Relaxed surfaces of BiTlTe2 (Fd-3m)

Miller indices refer to the conventional cell with roughly a = 13.0 Å. A slab's termination, or an adsorbate's site, needn't be the most stable one. Unless it was free, the lattice is the bulk crystal's, which may come from another functional.

A (100) slab (8 Bi, 16 Te and 8 Tl atoms), relaxed in r2SCAN+rVV10:
32
Lattice="9.2044 0 0 0 9.2044 0 0 0 24.4064" pbc="T T F"
Te 6.903 2.092 7.205
Te 6.903 7.112 7.205
Tl 4.671 4.602 7.327
Tl 9.136 4.602 7.327
Te 2.301 2.197 7.452
Te 2.301 7.007 7.452
Bi 4.668 0 7.632
Bi 9.139 0 7.632
Tl 6.903 2.359 10.403
Tl 6.903 6.845 10.403
Bi 2.301 2.371 10.455
Bi 2.301 6.834 10.455
Te 0.1 0 10.574
Te 4.502 0 10.574
Te 0.146 4.602 10.627
Te 4.456 4.602 10.627
Te 2.301 2.447 13.779
Te 6.903 2.401 13.833
Te 2.301 6.757 13.779
Te 6.903 6.804 13.833
Tl 0.058 0 14.003
Tl 4.544 0 14.003
Bi 0.07 4.602 13.951
Bi 4.533 4.602 13.951
Bi 6.903 2.236 16.774
Bi 6.903 6.969 16.774
Te 4.706 4.602 16.954
Te 9.101 4.602 16.954
Tl 2.301 2.232 17.079
Tl 2.301 6.972 17.079
Te 4.811 0 17.202
Te 8.995 0 17.202

A (210) slab (16 Bi, 32 Te and 16 Tl atoms), relaxed in r2SCAN+rVV10:
64
Lattice="13.0171 0 0 -6.5085 14.5535 0 0 0 24.8937" pbc="T T F"
Te -0.278 2.791 7.223
Te 3.43 10.051 7.445
Tl 0.046 10.151 7.406
Te -3.302 10.317 7.351
Tl 3.062 2.947 7.465
Te 6.433 2.797 7.561
Bi 6.539 10.244 7.728
Bi 9.88 2.938 7.791
Tl 0.04 5.675 8.63
Te 6.685 12.998 8.634
Te 3.366 5.931 8.66
Tl 3.315 13.029 8.708
Te 9.646 5.654 8.861
Te -0.057 13.072 8.933
Bi 6.369 5.427 8.971
Bi -3.218 12.778 8.997
Tl 0.019 1.536 10.102
Tl -3.166 8.739 10.1
Bi 3.282 8.765 10.105
Bi 6.404 1.379 10.234
Te 6.476 8.651 10.189
Te 3.327 1.31 10.321
Te 0.147 8.769 10.349
Te 9.675 1.572 10.392
Tl 3.168 4.465 11.536
Tl 6.479 11.681 11.633
Te 6.529 4.251 11.662
Te 3.184 11.543 11.667
Bi 0.143 11.609 11.666
Te -3.165 11.663 11.733
Bi 9.812 4.394 11.758
Te -0.141 4.471 11.754
Te -0.141 14.448 13.14
Bi -3.206 14.526 13.136
Te 0.02 0.115 13.232
Te -3.165 7.257 13.161
Bi 0.143 7.31 13.227
Te 3.184 7.377 13.227
Tl 6.479 7.238 13.261
Tl 3.168 14.455 13.358
Te 3.167 2.794 14.502
Te 0.147 10.151 14.545
Te 9.836 3.056 14.573
Bi -0.104 2.987 14.659
Te 6.476 10.269 14.705
Tl 6.528 2.83 14.792
Tl -3.166 10.181 14.794
Bi 3.282 10.155 14.788
Bi 9.799 6.142 15.897
Bi 6.369 13.493 15.923
Te -0.057 5.847 15.96
Te -3.371 13.266 16.033
Tl 3.315 5.89 16.185
Te 3.366 12.989 16.234
Te 6.685 5.921 16.26
Tl 0.04 13.244 16.264
Bi 3.371 1.428 17.103
Bi 6.539 8.676 17.166
Te -0.076 1.569 17.333
Tl 9.571 1.42 17.428
Te 3.43 8.869 17.449
Te -3.302 8.603 17.543
Tl 0.046 8.768 17.488
Te 6.231 1.575 17.671
